Relaxed surfaces of Sr2Tc3O8 (Cmmm)

Miller indices refer to the conventional cell with roughly a = 20.6 Å, b = 3.9 Å, c = 3.9 Å. A slab's termination, or an adsorbate's site, needn't be the most stable one. Unless it was free, the lattice is the bulk crystal's, which may come from another functional.

A (110) slab (48 O, 12 Sr and 18 Tc atoms, net moment 0.2 μB), relaxed in r2SCAN with the first 28 atoms held:
78
Lattice="7.8076 0 0 3.9038 9.9924 0 0 0 27.3308" pbc="T T F"
Sr 5.856 6.353 11.677
Sr 9.76 6.353 11.677
O 3.904 8.334 12.011
O 7.808 8.334 12.011
Sr 1.952 0.322 12.345
Sr 5.856 0.322 12.345
O 3.904 2.176 12.656
O 7.808 2.176 12.656
Tc 3.904 4.104 13.363
Tc 7.808 4.104 13.363
O 1.952 4.243 13.35
O 5.856 4.243 13.35
O 3.904 6.049 13.667
O 7.808 6.049 13.667
Tc 3.904 8.002 13.999
O 5.856 8.002 13.999
Tc 7.808 8.002 13.999
O 9.76 8.002 13.999
O 3.904 9.956 14.332
O 7.808 9.956 14.332
O 1.952 1.769 14.649
O 5.856 1.769 14.649
Tc 3.904 1.908 14.636
Tc 7.808 1.908 14.636
O 3.904 3.836 15.343
O 7.808 3.836 15.343
Sr 5.856 5.69 15.654
Sr 9.76 5.69 15.654
Sr 9.755 7.336 8.007
O 3.73 9.205 8.117
O 7.98 9.208 8.117
Sr 1.95 0.829 8.574
Sr 5.857 0.973 8.627
O 3.94 2.799 8.647
O 7.77 2.796 8.645
O 1.957 4.862 8.892
O 5.852 4.862 9.249
Tc 3.917 4.689 9.343
Tc 7.79 4.689 9.331
O 3.776 6.682 9.597
O 7.935 6.685 9.6
Tc 3.924 8.656 9.976
O 5.855 8.679 10.007
Tc 7.786 8.656 9.976
O 9.759 8.687 10.126
O 3.874 0.632 10.439
O 7.837 0.63 10.438
O 1.952 2.466 10.63
Tc 3.894 2.594 10.61
Tc 7.817 2.598 10.61
O 5.856 2.452 10.694
O 3.863 4.547 11.291
O 7.851 4.541 11.301
O 3.704 7.607 15.99
O 8.008 7.608 15.99
Sr 9.76 9.718 16.364
Sr 5.856 9.756 16.431
O 3.936 1.529 16.682
O 7.776 1.527 16.683
O 5.856 3.544 17.321
O 1.952 3.571 17.301
Tc 3.955 3.46 17.418
Tc 7.757 3.46 17.416
O 3.859 5.419 17.704
O 7.853 5.419 17.704
O 5.856 7.432 17.712
Tc 3.901 7.418 17.86
Tc 7.81 7.417 17.86
O 3.865 9.315 18.197
O 7.846 9.315 18.195
O 9.759 7.226 18.298
Tc 3.91 1.283 18.607
Tc 7.802 1.283 18.608
O 1.952 1.124 18.712
O 5.856 1.191 18.775
O 3.814 3.112 19.34
O 7.898 3.112 19.34
Sr 1.951 4.8 19.348

A (110) slab (48 O, 12 Sr and 18 Tc atoms, net moment 1.5 μB), relaxed in r2SCAN with the first 30 atoms held:
78
Lattice="7.8076 0 0 3.9038 9.9924 0 0 0 26.9968" pbc="T T F"
O 3.904 8.997 11.343
O 7.808 8.997 11.343
Sr 1.952 0.986 11.677
Sr 5.856 0.986 11.677
O 3.904 2.839 11.988
O 7.808 2.839 11.988
Tc 3.904 4.767 12.695
Tc 7.808 4.767 12.695
O 1.952 4.907 12.682
O 5.856 4.907 12.682
O 3.904 6.712 12.999
O 7.808 6.712 12.999
Tc 3.904 8.666 13.331
O 5.856 8.666 13.331
Tc 7.808 8.666 13.331
O 9.76 8.666 13.331
O 3.904 0.627 13.664
O 7.808 0.627 13.664
O 1.952 2.432 13.981
O 5.856 2.432 13.981
Tc 3.904 2.572 13.968
Tc 7.808 2.572 13.968
O 3.904 4.499 14.675
O 7.808 4.499 14.675
Sr 5.856 6.353 14.986
Sr 9.76 6.353 14.986
O 3.904 8.334 15.32
O 7.808 8.334 15.32
Sr 1.952 0.322 15.654
Sr 5.856 0.322 15.654
O 3.904 3.466 7.946
O 7.808 3.471 7.947
Sr 1.965 1.852 8.028
Sr 5.843 1.852 8.028
O 5.873 5.499 8.383
Tc 7.808 5.453 8.447
O 9.742 5.499 8.383
Tc 3.904 5.428 8.463
O 7.808 7.348 8.981
O 3.904 7.371 9.013
O 5.828 9.418 9.204
O 9.787 9.418 9.204
Tc 7.808 9.271 9.26
Tc 3.904 9.208 9.44
O 7.808 1.3 9.539
O 3.904 1.323 9.552
Tc 3.904 3.346 9.947
Tc 7.808 3.347 9.943
O 1.952 3.184 10.008
O 5.856 3.184 10.008
O 3.904 5.184 10.741
O 7.808 5.179 10.747
Sr 5.896 6.886 10.891
Sr 9.72 6.886 10.891
O 3.904 2.159 16.031
O 7.808 2.156 16.03
O 1.952 4.239 16.646
O 5.855 4.239 16.646
Tc 3.904 4.113 16.683
Tc 7.808 4.113 16.681
O 3.904 6.08 16.81
O 7.808 6.077 16.801
O 5.854 8.022 17.221
O 9.761 8.022 17.221
Tc 3.904 8.124 17.372
Tc 7.808 8.133 17.359
O 3.904 9.981 17.566
O 7.808 9.985 17.564
Tc 3.904 2.016 17.967
Tc 7.808 2.012 17.967
O 1.951 1.89 18.122
O 5.856 1.89 18.122
O 3.904 3.901 18.652
O 7.808 3.9 18.651
Sr 5.858 5.794 18.663
Sr 9.757 5.794 18.663
O 3.904 7.388 19.028
O 7.808 7.376 19.011

A (100) slab (32 O, 8 Sr and 12 Tc atoms), relaxed in r2SCAN with the first 20 atoms held:
52
Lattice="5.6121 0 0 0.1811 5.6092 0 0 0 33.1307" pbc="T T F"
Tc 0.544 0.527 13.606
Tc 3.441 3.331 13.606
O 1.979 1.916 13.668
O 4.773 1.904 13.742
O 2.057 4.709 13.742
O 4.876 4.721 13.668
Sr 3.338 0.515 15.548
Sr 0.622 3.319 15.548
O 0.529 0.513 15.575
O 3.426 3.317 15.575
Tc 0.534 0.517 17.556
O 1.983 1.92 17.556
O 4.789 1.92 17.556
Tc 3.431 3.322 17.556
O 2.073 4.724 17.556
O 4.879 4.724 17.556
O 0.539 0.522 19.538
O 3.436 3.327 19.538
Sr 3.343 0.52 19.565
Sr 0.627 3.324 19.565
O 3.071 0.257 7.72
O 0.356 3.061 7.72
O 0.272 0.264 7.792
Tc 1.708 1.654 7.793
O 3.169 3.068 7.792
Tc 4.604 4.458 7.793
Sr 4.514 1.653 9.59
Sr 1.798 4.458 9.59
O 1.745 1.69 9.685
O 4.642 4.494 9.685
O 3.087 0.272 11.517
O 0.372 3.077 11.517
O 0.272 0.264 11.597
O 3.169 3.068 11.597
Tc 1.701 1.647 11.67
Tc 4.598 4.452 11.67
O 1.991 1.927 21.434
O 4.81 1.94 21.383
O 2.094 4.744 21.383
O 4.887 4.732 21.434
Tc 0.528 0.511 21.5
Tc 3.424 3.316 21.5
O 0.804 0.779 23.531
Tc 2.263 2.191 23.502
O 3.701 3.583 23.531
Tc 5.16 4.996 23.502
O 3.598 0.766 23.605
O 0.882 3.571 23.605
Sr 5.05 2.173 25.189
Sr 2.334 4.977 25.189
O 2.259 2.187 25.464
O 5.155 4.992 25.464

A (110) slab (48 O, 12 Sr and 18 Tc atoms), relaxed in r2SCAN with the first 28 atoms held:
78
Lattice="7.8076 0 0 0 10.1413 0 0 0 27.1556" pbc="T T F"
O 0 3.826 11.619
O 3.904 3.826 11.619
Tc 0 1.899 12.078
O 1.952 1.899 12.078
Tc 3.904 1.899 12.078
O 5.856 1.899 12.078
O 0 10.112 12.538
O 3.904 10.112 12.538
Tc 0 8.204 13.022
Tc 3.904 8.204 13.022
O 1.952 8.328 12.955
O 5.856 8.328 12.955
O 0 6.154 13.127
O 3.904 6.154 13.127
Sr 1.952 4.326 13.568
Sr 5.856 4.326 13.568
O 0 2.373 14.038
O 3.904 2.373 14.038
Sr 1.952 0.42 14.507
Sr 5.856 0.42 14.507
O 0 8.734 14.948
O 3.904 8.734 14.948
O 1.952 6.56 15.12
O 5.856 6.56 15.12
Tc 0 6.684 15.054
Tc 3.904 6.684 15.054
O 0 4.776 15.537
O 3.904 4.776 15.537
O 0 1.788 7.009
O 3.904 8.915 8.233
Tc 0 0.754 8.342
O 1.998 0.746 8.479
O 5.809 0.746 8.479
Tc 3.904 0.526 8.564
O 0 9.082 8.617
O 1.936 7.061 8.738
O 5.872 7.061 8.738
Tc 0 7.005 8.833
Tc 3.904 6.963 8.795
O 3.904 5.017 9.194
O 0 5.063 9.184
Sr 1.95 3.444 9.77
Sr 5.857 3.444 9.77
O 0 1.655 10.002
O 3.904 1.742 10.005
Sr 1.933 9.246 10.615
Sr 5.875 9.246 10.615
Tc 0 5.755 11.046
Tc 3.904 5.751 11.037
O 3.904 7.782 11.037
O 1.953 5.64 11.144
O 5.855 5.64 11.144
O 0 7.77 11.052
Tc 0 2.846 16.018
O 1.953 2.845 16.015
O 5.855 2.845 16.015
Tc 3.904 2.889 16.036
O 0 0.905 16.406
O 3.904 0.905 16.394
Tc 3.904 9.18 16.922
O 1.95 9.299 16.862
O 5.858 9.299 16.862
Tc 0 9.153 17.003
O 0 7.124 17.077
O 3.904 7.032 17.203
Sr 1.84 5.172 17.552
Sr 5.967 5.172 17.552
O 0 3.169 17.94
O 3.904 3.282 17.961
Sr 1.907 1.355 18.195
Sr 5.9 1.355 18.195
Tc 0 7.615 18.937
Tc 3.904 7.953 18.895
O 0 9.74 18.88
O 3.904 9.855 18.853
O 2.06 7.523 19.247
O 5.748 7.523 19.247
O 0 5.815 19.292

A (510) slab (64 O, 16 Sr and 24 Tc atoms), relaxed in r2SCAN:
104
Lattice="7.8076 0 0 3.9038 13.8343 0 0 0 26.9715" pbc="T T F"
O 3.904 3.489 7.359
O 3.904 12.746 7.602
O 7.808 4.306 8.157
O 3.904 6.741 8.19
O 3.904 9.723 8.207
O 2.215 0.008 8.69
O 5.592 0.008 8.69
Tc 7.808 0.248 8.705
Tc 3.904 2.83 8.916
Tc 3.904 0.588 9.061
Tc 7.808 2.856 9.234
Sr 2.027 5.472 9.164
Sr 5.781 5.472 9.164
Tc 3.904 8.235 9.214
Sr 5.735 11.251 9.204
Sr 9.88 11.251 9.204
O 1.983 2.895 9.317
O 5.824 2.895 9.317
O 5.911 8.175 9.391
O 9.704 8.175 9.391
Tc 7.808 8.198 9.635
O 7.808 9.98 10.085
O 3.904 4.232 10.401
O 7.808 6.478 10.365
O 3.904 12.272 10.427
O 7.808 1.069 10.47
O 7.808 12.421 10.477
O 3.904 9.483 10.789
O 3.904 1.221 10.871
O 3.904 6.926 10.893
O 7.808 3.643 11.019
O 5.869 10.889 11.845
O 9.746 10.889 11.845
Tc 3.904 11.003 11.947
Tc 7.808 11.089 11.906
Sr 1.967 2.492 12.018
Sr 5.841 2.492 12.018
Tc 3.904 13.562 11.989
O 1.95 5.341 12.072
O 5.857 5.341 12.072
Tc 7.808 5.308 12.116
Tc 3.904 5.354 12.064
Tc 7.808 13.514 12.15
O 5.854 13.662 12.141
O 9.761 13.662 12.141
Sr 5.742 8.194 12.211
Sr 9.873 8.194 12.211
O 7.808 1.275 13.294
O 3.904 3.709 13.256
O 7.808 6.895 13.288
O 7.808 9.557 13.328
O 3.904 9.48 13.417
O 7.808 12.141 13.644
O 3.904 12.218 13.555
O 3.904 0.968 13.683
O 7.808 4.154 13.715
O 3.904 6.589 13.677
O 5.854 8.036 14.83
O 9.761 8.036 14.83
Tc 7.808 8.183 14.822
Sr 5.742 13.504 14.76
Sr 9.873 13.504 14.76
O 1.954 2.523 14.899
O 5.854 2.523 14.899
Tc 7.808 2.509 14.908
Tc 3.904 2.556 14.855
Sr 1.937 5.371 14.954
Sr 5.871 5.371 14.954
Tc 3.904 8.135 14.983
Tc 3.904 10.695 15.025
Tc 7.808 10.609 15.065
O 5.869 10.809 15.127
O 9.746 10.809 15.127
O 3.904 4.22 15.953
O 7.808 0.937 16.078
O 7.808 6.643 16.101
O 3.904 12.215 16.183
O 3.904 6.795 16.502
O 7.808 9.276 16.495
O 3.904 9.426 16.545
O 3.904 1.386 16.607
O 7.808 3.632 16.571
O 7.808 11.717 16.887
Tc 7.808 13.5 17.337
O 5.911 13.523 17.58
O 9.704 13.523 17.58
O 1.92 4.969 17.654
Tc 3.904 5.007 17.738
O 5.887 4.969 17.654
Sr 1.877 2.391 17.808
Sr 5.931 2.391 17.808
Sr 5.735 10.447 17.768
Sr 9.88 10.447 17.768
Tc 3.904 13.463 17.757
Tc 7.808 7.276 17.911
Tc 7.808 5.034 18.056
Tc 3.904 7.616 18.267
O 6.119 7.855 18.282
O 9.496 7.855 18.282
O 7.808 1.122 18.781
O 3.904 3.557 18.815
O 3.904 11.975 18.764
O 3.904 8.952 19.369
O 7.808 4.375 19.612
